Crystal record: FrCdCl3 (P63/mmc)

The starting structure is a guess, made by putting other elements into another crystal's structure, with its cell estimated from like compounds, by learned potentials and a fit to DFT's volumes.

Method
r2SCAN: meta-GGA DFT (our DFT code), gave the structure
HSE06: hybrid DFT (our DFT code), at the r2SCAN geometry
PBEsol: plane-wave DFT (our DFT code), relaxed for itself

Computing times, on virtual CPUs of a shared AMD EPYC server
Method | k-points | One run
r2SCAN (our DFT code) | 4×4×4 | 54 s on 1 CPU
PBEsol (our DFT code) | 4×4×4 | 32 s on 1 CPU
r2SCAN+SOC (our DFT code) | 4×4×4 | 39 s on 2 CPUs
r2SCAN-L (VASP) | 4×4×4 | not given
DD-r2SCANH (our DFT code) | 2×2×2 | 57 s on 1 CPU
HSE06 (our DFT code) | 3×3×3 | 50 s on 2 CPUs
One run is the wall time to compute the 10-atom cell from scratch, at fixed geometry with those k-points, plus any analysis of its bands, orbitals and charges, which differs between methods. One run of DD-r2SCANH (our DFT code) leaves out the run for its permittivity. Semilocal runs correct the energies, forces and stresses of HSE06 (our DFT code) for a coarse k-mesh, and a single run's time leaves them out.

The HSE06 k-mesh is coarse, which can put its gap about 0.05 eV off.

Structure
data_FrCdCl3
_symmetry_space_group_name_H-M 'P63/mmc'
_symmetry_Int_Tables_number 194
_cell_length_a 7.487
_cell_length_b 7.487
_cell_length_c 6.508
_cell_angle_alpha 90
_cell_angle_beta 90
_cell_angle_gamma 120
loop_
_atom_site_label
_atom_site_fract_x
_atom_site_fract_y
_atom_site_fract_z
Cl1 0.1607 0.3214 0.25
Cd1 0 0 0
Fr1 0.6667 0.3333 0.25

Properties
Property | Method and value
Band gap (eV) | r2SCAN gives 4.35, HSE06 gives 5.03, PBEsol gives 3.59
Formation energy (eV/atom) | r2SCAN gives −1.775, PBEsol gives −1.527
Volume per atom (Å³) | r2SCAN gives 31.59, PBEsol gives 30.33
Mean static permittivity | r2SCAN gives 8.3
Bulk modulus (GPa) | PBEsol gives 14
Harmonic-mean electron mass (m_e) | r2SCAN gives 0.401, HSE06 gives 0.377, PBEsol gives 0.361

In r2SCAN the gap is direct; the valence edge is mainly Cl p. The hybrid DD-r2SCANH in our DFT code disagrees on the band gap, giving 6.88 eV.

Stability
At 0 K, r2SCAN finds no imaginary vibration at the zone centre, though PBEsol finds a vibration that is very soft or unstable.